Relaxed surfaces of Ag5AuCd4 (P-1)

Miller indices refer to the conventional cell with roughly a = 5.0 Å, b = 5.9 Å, c = 7.0 Å, alpha = 75.7°, beta = 74.6°, gamma = 78.3°. A slab's termination, or an adsorbate's site, needn't be the most stable one. Unless it was free, the lattice is the bulk crystal's, which may come from another functional.

A (02-1) slab with C added as an adsorbate (15 Ag, 3 Au, 1 C and 12 Cd atoms), relaxed in RPBE with the first 20 atoms held:
31
Lattice="5.1419 0 0 0.0654 15.6601 0 0 0 19.4311" pbc="T T F"
Cd 5.143 3.081 5.718
Cd 0.047 9.357 5.706
Cd 5.118 6.266 5.796
Cd 5.184 12.571 5.778
Ag 5.128 0.006 6.016
Ag 2.554 1.567 5.973
Ag 2.545 4.71 5.982
Au 2.548 7.803 5.992
Ag 2.61 10.946 5.974
Ag 2.598 14.084 5.982
Ag 0.709 4.706 8.434
Cd 3.323 9.283 8.446
Cd 3.34 15.646 8.428
Ag 0.711 1.602 8.466
Cd 3.272 3.175 8.485
Ag 3.297 6.229 8.466
Ag 0.744 7.751 8.497
Ag 0.742 10.856 8.466
Cd 3.32 12.472 8.503
Au 0.759 14.059 8.466
C 3.33 3.287 10.875
Ag 1.498 12.469 10.923
Ag 4.081 10.978 11.034
Ag 4.056 13.965 10.98
Ag 4.014 1.212 11.13
Au 4.154 5.142 11.132
Ag 4.121 8.024 11.051
Cd 1.098 3.07 11.237
Cd 1.556 6.479 11.19
Cd 1.468 15.456 11.157
Cd 1.521 9.562 11.356

A (02-1) slab with C added as an adsorbate (15 Ag, 3 Au, 1 C and 12 Cd atoms), relaxed in RPBE with the first 20 atoms held:
31
Lattice="5.1419 0 0 0.0654 15.6601 0 0 0 19.4311" pbc="T T F"
Cd 5.143 3.081 5.718
Cd 0.047 9.357 5.706
Cd 5.118 6.266 5.796
Cd 5.184 12.571 5.778
Ag 5.128 0.006 6.016
Ag 2.554 1.567 5.973
Ag 2.545 4.71 5.982
Au 2.548 7.803 5.992
Ag 2.61 10.946 5.974
Ag 2.598 14.084 5.982
Ag 0.709 4.706 8.434
Cd 3.323 9.283 8.446
Cd 3.34 15.646 8.428
Ag 0.711 1.602 8.466
Cd 3.272 3.175 8.485
Ag 3.297 6.229 8.466
Ag 0.744 7.751 8.497
Ag 0.742 10.856 8.466
Cd 3.32 12.472 8.503
Au 0.759 14.059 8.466
C 3.387 6.037 10.759
Ag 1.488 12.467 10.913
Ag 4.034 10.965 11.004
Ag 4.08 13.965 10.995
Ag 4.043 1.276 11.069
Ag 4.066 8.079 11.106
Au 4.119 4.165 11.153
Cd 1.146 6.191 11.174
Cd 1.485 2.793 11.327
Cd 1.458 9.515 11.254
Cd 1.52 15.404 11.265

A (02-1) slab with C added as an adsorbate (15 Ag, 3 Au, 1 C and 12 Cd atoms), relaxed in RPBE with the first 20 atoms held:
31
Lattice="5.1419 0 0 0.0654 15.6601 0 0 0 19.4311" pbc="T T F"
Cd 5.143 3.081 5.718
Cd 0.047 9.357 5.706
Cd 5.118 6.266 5.796
Cd 5.184 12.571 5.778
Ag 5.128 0.006 6.016
Ag 2.554 1.567 5.973
Ag 2.545 4.71 5.982
Au 2.548 7.803 5.992
Ag 2.61 10.946 5.974
Ag 2.598 14.084 5.982
Ag 0.709 4.706 8.434
Cd 3.323 9.283 8.446
Cd 3.34 15.646 8.428
Ag 0.711 1.602 8.466
Cd 3.272 3.175 8.485
Ag 3.297 6.229 8.466
Ag 0.744 7.751 8.497
Ag 0.742 10.856 8.466
Cd 3.32 12.472 8.503
Au 0.759 14.059 8.466
C 3.369 0.06 10.758
Ag 1.425 12.343 10.92
Au 4.085 4.86 10.982
Ag 4.054 7.833 10.993
Ag 4.022 10.806 10.984
Cd 1.164 15.558 11.103
Ag 4.103 2.012 11.21
Cd 1.489 6.376 11.185
Ag 4.004 13.685 11.175
Cd 1.506 3.375 11.267
Cd 1.451 9.425 11.31

A (02-1) slab (15 Ag, 3 Au and 12 Cd atoms), relaxed in RPBE with the first 20 atoms held:
30
Lattice="5.1419 0 0 0.0654 15.6601 0 0 0 19.4311" pbc="T T F"
Cd 5.143 3.081 5.718
Cd 0.047 9.357 5.706
Cd 5.118 6.266 5.796
Cd 5.184 12.571 5.778
Ag 5.128 0.006 6.016
Ag 2.554 1.567 5.973
Ag 2.545 4.71 5.982
Au 2.548 7.803 5.992
Ag 2.61 10.946 5.974
Ag 2.598 14.084 5.982
Ag 0.709 4.706 8.434
Cd 3.323 9.283 8.446
Cd 3.34 15.646 8.428
Ag 0.711 1.602 8.466
Cd 3.272 3.175 8.485
Ag 3.297 6.229 8.466
Ag 0.744 7.751 8.497
Ag 0.742 10.856 8.466
Cd 3.32 12.472 8.503
Au 0.759 14.059 8.466
Ag 1.458 12.447 10.907
Ag 3.953 1.488 10.967
Au 4.017 4.63 10.962
Ag 4.028 7.761 10.957
Ag 4.017 10.899 10.959
Ag 4.041 14.041 10.956
Cd 1.447 6.191 11.131
Cd 1.446 15.548 11.128
Cd 1.382 3.098 11.213
Cd 1.429 9.381 11.176

A (02-1) slab with O added as an adsorbate (15 Ag, 3 Au, 12 Cd and 1 O atoms), relaxed in RPBE with the first 20 atoms held:
31
Lattice="5.1419 0 0 0.0654 15.6601 0 0 0 19.4311" pbc="T T F"
Cd 5.143 3.081 5.718
Cd 0.047 9.357 5.706
Cd 5.118 6.266 5.796
Cd 5.184 12.571 5.778
Ag 5.128 0.006 6.016
Ag 2.554 1.567 5.973
Ag 2.545 4.71 5.982
Au 2.548 7.803 5.992
Ag 2.61 10.946 5.974
Ag 2.598 14.084 5.982
Ag 0.709 4.706 8.434
Cd 3.323 9.283 8.446
Cd 3.34 15.646 8.428
Ag 0.711 1.602 8.466
Cd 3.272 3.175 8.485
Ag 3.297 6.229 8.466
Ag 0.744 7.751 8.497
Ag 0.742 10.856 8.466
Cd 3.32 12.472 8.503
Au 0.759 14.059 8.466
Ag 4.136 7.744 10.794
Au 4.129 4.433 10.948
Ag 4.094 11.072 10.939
Ag 1.527 12.502 10.937
Ag 4.053 1.431 11.007
Ag 4.089 14.079 10.954
Cd 1.511 15.526 11.183
Cd 1.522 2.997 11.304
Cd 1.43 5.988 11.279
Cd 1.402 9.622 11.378
O 2.29 7.795 12.049

A (02-1) slab with O added as an adsorbate (15 Ag, 3 Au, 12 Cd and 1 O atoms), relaxed in RPBE with the first 20 atoms held:
31
Lattice="5.1419 0 0 0.0654 15.6601 0 0 0 19.4311" pbc="T T F"
Cd 5.143 3.081 5.718
Cd 0.047 9.357 5.706
Cd 5.118 6.266 5.796
Cd 5.184 12.571 5.778
Ag 5.128 0.006 6.016
Ag 2.554 1.567 5.973
Ag 2.545 4.71 5.982
Au 2.548 7.803 5.992
Ag 2.61 10.946 5.974
Ag 2.598 14.084 5.982
Ag 0.709 4.706 8.434
Cd 3.323 9.283 8.446
Cd 3.34 15.646 8.428
Ag 0.711 1.602 8.466
Cd 3.272 3.175 8.485
Ag 3.297 6.229 8.466
Ag 0.744 7.751 8.497
Ag 0.742 10.856 8.466
Cd 3.32 12.472 8.503
Au 0.759 14.059 8.466
Ag 4.092 7.741 10.814
Au 4.071 4.498 10.92
Ag 4.091 11.058 10.932
Ag 1.484 12.52 10.947
Ag 4.069 14.088 10.949
Ag 3.969 1.452 10.989
Cd 1.47 15.539 11.164
Cd 1.389 3.001 11.264
Cd 1.613 5.977 11.275
Cd 1.589 9.653 11.388
O 0.808 7.793 12.08

A (122) slab with C added as an adsorbate (15 Ag, 3 Au, 1 C and 12 Cd atoms), relaxed in RPBE with the first 20 atoms held:
31
Lattice="8.0395 0 0 3.8837 9.9442 0 0 0 19.4698" pbc="T T F"
Cd 7.072 0.935 5.729
Cd 1.451 2.953 5.73
Cd 6.326 6.981 5.77
Cd 3.93 4.953 5.871
Ag 9.124 5.912 5.942
Ag 4.3 1.966 5.985
Ag 3.462 7.914 5.987
Ag 8.647 8.924 5.983
Ag 5.811 9.939 6.001
Au 6.718 3.932 6.07
Ag 5.5 0.547 8.431
Cd 9.777 7.505 8.43
Cd 2.684 1.555 8.474
Ag 7.872 2.49 8.492
Ag 5.034 3.514 8.485
Ag 2.195 4.537 8.478
Cd 7.384 5.473 8.496
Ag 4.567 6.48 8.539
Au 6.976 8.486 8.485
Cd 4.174 9.467 8.539
C 2.486 1.886 10.791
Ag 8.164 7.049 10.968
Ag 5.298 8.057 10.968
Ag 10.368 9.092 10.999
Cd 6.082 2.135 11.084
Au 3.561 3.584 11.112
Ag 5.888 5.179 11.056
Ag 0.614 0.961 11.225
Cd 8.642 4.061 11.185
Cd 3.013 6.313 11.349
Cd 7.591 9.909 11.257

A (122) slab with C added as an adsorbate (15 Ag, 3 Au, 1 C and 12 Cd atoms), relaxed in RPBE with the first 20 atoms held:
31
Lattice="8.0395 0 0 3.8837 9.9442 0 0 0 19.4698" pbc="T T F"
Cd 7.072 0.935 5.729
Cd 1.451 2.953 5.73
Cd 6.326 6.981 5.77
Cd 3.93 4.953 5.871
Ag 9.124 5.912 5.942
Ag 4.3 1.966 5.985
Ag 3.462 7.914 5.987
Ag 8.647 8.924 5.983
Ag 5.811 9.939 6.001
Au 6.718 3.932 6.07
Ag 5.5 0.547 8.431
Cd 9.777 7.505 8.43
Cd 2.684 1.555 8.474
Ag 7.872 2.49 8.492
Ag 5.034 3.514 8.485
Ag 2.195 4.537 8.478
Cd 7.384 5.473 8.496
Ag 4.567 6.48 8.539
Au 6.976 8.486 8.485
Cd 4.174 9.467 8.539
C 4.486 3.97 10.661
Ag 8.283 7.035 11.02
Ag 5.262 8.091 10.978
Ag 10.417 9.064 10.985
Ag 0.705 1.036 11.128
Cd 3.071 6.021 11.134
Cd 6.013 2.077 11.159
Au 2.956 2.715 11.159
Ag 6.035 5.334 11.214
Cd 8.54 4.049 11.328
Cd 7.539 9.858 11.322

A (122) slab with C added as an adsorbate (15 Ag, 3 Au, 1 C and 12 Cd atoms), relaxed in RPBE with the first 20 atoms held:
31
Lattice="8.0395 0 0 3.8837 9.9442 0 0 0 19.4698" pbc="T T F"
Cd 7.072 0.935 5.729
Cd 1.451 2.953 5.73
Cd 6.326 6.981 5.77
Cd 3.93 4.953 5.871
Ag 9.124 5.912 5.942
Ag 4.3 1.966 5.985
Ag 3.462 7.914 5.987
Ag 8.647 8.924 5.983
Ag 5.811 9.939 6.001
Au 6.718 3.932 6.07
Ag 5.5 0.547 8.431
Cd 9.777 7.505 8.43
Cd 2.684 1.555 8.474
Ag 7.872 2.49 8.492
Ag 5.034 3.514 8.485
Ag 2.195 4.537 8.478
Cd 7.384 5.473 8.496
Ag 4.567 6.48 8.539
Au 6.976 8.486 8.485
Cd 4.174 9.467 8.539
C 7.063 5.874 10.809
Ag 0.911 1.127 11.008
Au 3.135 3.021 10.971
Ag 5.588 7.688 11.017
Cd 6.094 1.874 11.112
Ag 10.809 9 11.067
Cd 3.649 0.1 11.233
Ag 5.391 4.653 11.189
Cd 2.98 6.054 11.219
Cd 8.501 4.079 11.292
Ag 8.523 7.363 11.267

A (122) slab (15 Ag, 3 Au and 12 Cd atoms), relaxed in RPBE with the first 20 atoms held:
30
Lattice="8.0395 0 0 3.8837 9.9442 0 0 0 19.4698" pbc="T T F"
Cd 7.072 0.935 5.729
Cd 1.451 2.953 5.73
Cd 6.326 6.981 5.77
Cd 3.93 4.953 5.871
Ag 9.124 5.912 5.942
Ag 4.3 1.966 5.985
Ag 3.462 7.914 5.987
Ag 8.647 8.924 5.983
Ag 5.811 9.939 6.001
Au 6.718 3.932 6.07
Ag 5.5 0.547 8.431
Cd 9.777 7.505 8.43
Cd 2.684 1.555 8.474
Ag 7.872 2.49 8.492
Ag 5.034 3.514 8.485
Ag 2.195 4.537 8.478
Cd 7.384 5.473 8.496
Ag 4.567 6.48 8.539
Au 6.976 8.486 8.485
Cd 4.174 9.467 8.539
Au 3.331 3.139 10.906
Ag 0.941 1.156 11.01
Ag 5.755 5.074 10.964
Ag 8.121 7.056 10.956
Ag 5.286 8.066 10.982
Ag 10.47 9.058 10.974
Cd 6.127 2.091 11.103
Cd 3.724 0.078 11.179
Cd 8.594 4.095 11.249
Cd 2.98 6.109 11.242

A (122) slab with O added as an adsorbate (15 Ag, 3 Au, 12 Cd and 1 O atoms), relaxed in RPBE with the first 20 atoms held:
31
Lattice="8.0395 0 0 3.8837 9.9442 0 0 0 19.4698" pbc="T T F"
Cd 7.072 0.935 5.729
Cd 1.451 2.953 5.73
Cd 6.326 6.981 5.77
Cd 3.93 4.953 5.871
Ag 9.124 5.912 5.942
Ag 4.3 1.966 5.985
Ag 3.462 7.914 5.987
Ag 8.647 8.924 5.983
Ag 5.811 9.939 6.001
Au 6.718 3.932 6.07
Ag 5.5 0.547 8.431
Cd 9.777 7.505 8.43
Cd 2.684 1.555 8.474
Ag 7.872 2.49 8.492
Ag 5.034 3.514 8.485
Ag 2.195 4.537 8.478
Cd 7.384 5.473 8.496
Ag 4.567 6.48 8.539
Au 6.976 8.486 8.485
Cd 4.174 9.467 8.539
Au 3.376 3.044 10.843
Ag 5.676 5.063 10.907
Ag 7.987 7.228 10.9
Ag 10.486 9.194 10.931
Ag 0.931 1.109 11.039
Ag 5.221 8.105 10.976
Cd 6.144 2.141 11.138
Cd 3.724 0.13 11.217
Cd 8.611 3.893 11.442
Cd 3.154 6.175 11.527
O 9.173 5.837 12.121

A (122) slab with O added as an adsorbate (15 Ag, 3 Au, 12 Cd and 1 O atoms), relaxed in RPBE with the first 20 atoms held:
31
Lattice="8.0395 0 0 3.8837 9.9442 0 0 0 19.4698" pbc="T T F"
Cd 7.072 0.935 5.729
Cd 1.451 2.953 5.73
Cd 6.326 6.981 5.77
Cd 3.93 4.953 5.871
Ag 9.124 5.912 5.942
Ag 4.3 1.966 5.985
Ag 3.462 7.914 5.987
Ag 8.647 8.924 5.983
Ag 5.811 9.939 6.001
Au 6.718 3.932 6.07
Ag 5.5 0.547 8.431
Cd 9.777 7.505 8.43
Cd 2.684 1.555 8.474
Ag 7.872 2.49 8.492
Ag 5.034 3.514 8.485
Ag 2.195 4.537 8.478
Cd 7.384 5.473 8.496
Ag 4.567 6.48 8.539
Au 6.976 8.486 8.485
Cd 4.174 9.467 8.539
Au 3.357 3.214 10.845
Ag 5.733 5.138 10.919
Ag 8.109 7.032 10.943
Ag 10.449 8.992 10.915
Ag 5.283 8.046 10.972
Ag 1.07 1.001 11.092
Cd 7.629 9.941 11.129
Cd 5.909 2.035 11.219
Cd 2.974 6.127 11.24
Cd 8.688 4.254 11.461
O 7.788 2.442 12.13

A (122) slab with O added as an adsorbate (15 Ag, 3 Au, 12 Cd and 1 O atoms), relaxed in RPBE with the first 20 atoms held:
31
Lattice="8.0395 0 0 3.8837 9.9442 0 0 0 19.4698" pbc="T T F"
Cd 7.072 0.935 5.729
Cd 1.451 2.953 5.73
Cd 6.326 6.981 5.77
Cd 3.93 4.953 5.871
Ag 9.124 5.912 5.942
Ag 4.3 1.966 5.985
Ag 3.462 7.914 5.987
Ag 8.647 8.924 5.983
Ag 5.811 9.939 6.001
Au 6.718 3.932 6.07
Ag 5.5 0.547 8.431
Cd 9.777 7.505 8.43
Cd 2.684 1.555 8.474
Ag 7.872 2.49 8.492
Ag 5.034 3.514 8.485
Ag 2.195 4.537 8.478
Cd 7.384 5.473 8.496
Ag 4.567 6.48 8.539
Au 6.976 8.486 8.485
Cd 4.174 9.467 8.539
Au 3.441 2.924 10.917
Ag 5.74 5.128 10.916
Ag 8.061 7.119 10.914
Ag 0.903 1.113 10.976
Ag 5.271 8.085 10.982
Ag 10.464 9.114 10.974
Cd 6.161 2.095 11.067
Cd 3.744 0.059 11.191
Cd 2.984 6.331 11.413
Cd 8.322 4.103 11.567
O 2.326 4.408 12.131

A (10-2) slab with C added as an adsorbate (15 Ag, 3 Au, 1 C and 12 Cd atoms), relaxed in RPBE with the first 20 atoms held:
31
Lattice="6.0617 0 0 -2.0213 13.2558 0 0 0 19.4644" pbc="T T F"
Cd -0.031 3.597 5.722
Cd 4.405 6.338 5.724
Cd 1.218 11.464 5.706
Cd 1.608 0.914 5.882
Ag 4.634 0.875 5.947
Ag 3.004 3.61 5.987
Ag 1.377 6.232 5.993
Ag 2.794 8.884 5.977
Ag 4.205 11.512 5.983
Au -0.255 8.928 6.051
Cd 4.483 2.58 8.439
Ag 0 0 8.482
Au 3.031 0 8.482
Ag 1.429 2.617 8.503
Ag -0.195 5.294 8.475
Cd 2.828 5.283 8.509
Cd 1.212 7.973 8.455
Ag 4.235 7.961 8.489
Ag 2.611 10.639 8.461
Cd -0.442 10.676 8.525
C 5.086 3.042 10.698
Ag 0.952 4.287 11.011
Ag 2.455 7.043 11.037
Ag 1.065 9.622 10.956
Ag -0.321 12.226 11.051
Cd 2.646 12.233 11.084
Ag 0.336 1.402 11.152
Au 3.835 4.621 11.157
Cd -0.49 6.958 11.161
Cd 4.099 9.616 11.184
Cd 3.177 1.641 11.345

A (10-2) slab with C added as an adsorbate (15 Ag, 3 Au, 1 C and 12 Cd atoms), relaxed in RPBE with the first 20 atoms held:
31
Lattice="6.0617 0 0 -2.0213 13.2558 0 0 0 19.4644" pbc="T T F"
Cd -0.031 3.597 5.722
Cd 4.405 6.338 5.724
Cd 1.218 11.464 5.706
Cd 1.608 0.914 5.882
Ag 4.634 0.875 5.947
Ag 3.004 3.61 5.987
Ag 1.377 6.232 5.993
Ag 2.794 8.884 5.977
Ag 4.205 11.512 5.983
Au -0.255 8.928 6.051
Cd 4.483 2.58 8.439
Ag 0 0 8.482
Au 3.031 0 8.482
Ag 1.429 2.617 8.503
Ag -0.195 5.294 8.475
Cd 2.828 5.283 8.509
Cd 1.212 7.973 8.455
Ag 4.235 7.961 8.489
Ag 2.611 10.639 8.461
Cd -0.442 10.676 8.525
C 1.83 8.198 10.747
Au 4.527 4.2 10.9
Ag -0.143 1.671 10.963
Ag 1.393 4.238 10.978
Cd 2.295 12.369 11.033
Cd 3.738 9.598 11.14
Ag -0.794 12.367 11.053
Cd 2.837 1.732 11.168
Ag 3.232 6.626 11.154
Ag 0.586 9.916 11.235
Cd 0.016 6.822 11.319

A (10-2) slab (15 Ag, 3 Au and 12 Cd atoms), relaxed in RPBE with the first 20 atoms held:
30
Lattice="6.0617 0 0 -2.0213 13.2558 0 0 0 19.4644" pbc="T T F"
Cd -0.031 3.597 5.722
Cd 4.405 6.338 5.724
Cd 1.218 11.464 5.706
Cd 1.608 0.914 5.882
Ag 4.634 0.875 5.947
Ag 3.004 3.61 5.987
Ag 1.377 6.232 5.993
Ag 2.794 8.884 5.977
Ag 4.205 11.512 5.983
Au -0.255 8.928 6.051
Cd 4.483 2.58 8.439
Ag 0 0 8.482
Au 3.031 0 8.482
Ag 1.429 2.617 8.503
Ag -0.195 5.294 8.475
Cd 2.828 5.283 8.509
Cd 1.212 7.973 8.455
Ag 4.235 7.961 8.489
Ag 2.611 10.639 8.461
Cd -0.442 10.676 8.525
Au 4.293 4.334 10.888
Ag 2.663 7.049 10.95
Ag -0.157 1.761 10.963
Ag 1.253 4.392 10.975
Ag 1.044 9.672 10.966
Ag -0.587 12.407 10.985
Cd 2.452 12.369 11.055
Cd 2.822 1.809 11.225
Cd -0.366 6.937 11.177
Cd 4.075 9.682 11.187

A (10-2) slab with O added as an adsorbate (15 Ag, 3 Au, 12 Cd and 1 O atoms), relaxed in RPBE with the first 20 atoms held:
31
Lattice="6.0617 0 0 -2.0213 13.2558 0 0 0 19.4644" pbc="T T F"
Cd -0.031 3.597 5.722
Cd 4.405 6.338 5.724
Cd 1.218 11.464 5.706
Cd 1.608 0.914 5.882
Ag 4.634 0.875 5.947
Ag 3.004 3.61 5.987
Ag 1.377 6.232 5.993
Ag 2.794 8.884 5.977
Ag 4.205 11.512 5.983
Au -0.255 8.928 6.051
Cd 4.483 2.58 8.439
Ag 0 0 8.482
Au 3.031 0 8.482
Ag 1.429 2.617 8.503
Ag -0.195 5.294 8.475
Cd 2.828 5.283 8.509
Cd 1.212 7.973 8.455
Ag 4.235 7.961 8.489
Ag 2.611 10.639 8.461
Cd -0.442 10.676 8.525
Au 4.302 4.503 10.854
Ag -0.591 12.31 10.876
Ag -0.039 1.864 10.992
Ag 1.266 4.454 10.967
Ag 2.681 7.064 10.966
Ag 1.057 9.606 10.954
Cd 2.437 12.154 11.145
Cd -0.321 6.986 11.235
Cd 4.095 9.626 11.243
Cd 2.736 1.959 11.292
O 4.378 0.835 12.042

A (10-2) slab with O added as an adsorbate (15 Ag, 3 Au, 12 Cd and 1 O atoms), relaxed in RPBE with the first 20 atoms held:
31
Lattice="6.0617 0 0 -2.0213 13.2558 0 0 0 19.4644" pbc="T T F"
Cd -0.031 3.597 5.722
Cd 4.405 6.338 5.724
Cd 1.218 11.464 5.706
Cd 1.608 0.914 5.882
Ag 4.634 0.875 5.947
Ag 3.004 3.61 5.987
Ag 1.377 6.232 5.993
Ag 2.794 8.884 5.977
Ag 4.205 11.512 5.983
Au -0.255 8.928 6.051
Cd 4.483 2.58 8.439
Ag 0 0 8.482
Au 3.031 0 8.482
Ag 1.429 2.617 8.503
Ag -0.195 5.294 8.475
Cd 2.828 5.283 8.509
Cd 1.212 7.973 8.455
Ag 4.235 7.961 8.489
Ag 2.611 10.639 8.461
Cd -0.442 10.676 8.525
Ag -0.136 1.854 10.869
Au 4.307 4.418 10.909
Ag 2.686 7.039 10.948
Ag 1.049 9.569 10.911
Ag 1.256 4.438 10.987
Ag -0.704 12.299 11.047
Cd 2.546 12.299 11.11
Cd -0.357 6.943 11.191
Cd 4.068 9.643 11.197
Cd 2.839 2.044 11.443
O 2.978 0.04 12.138
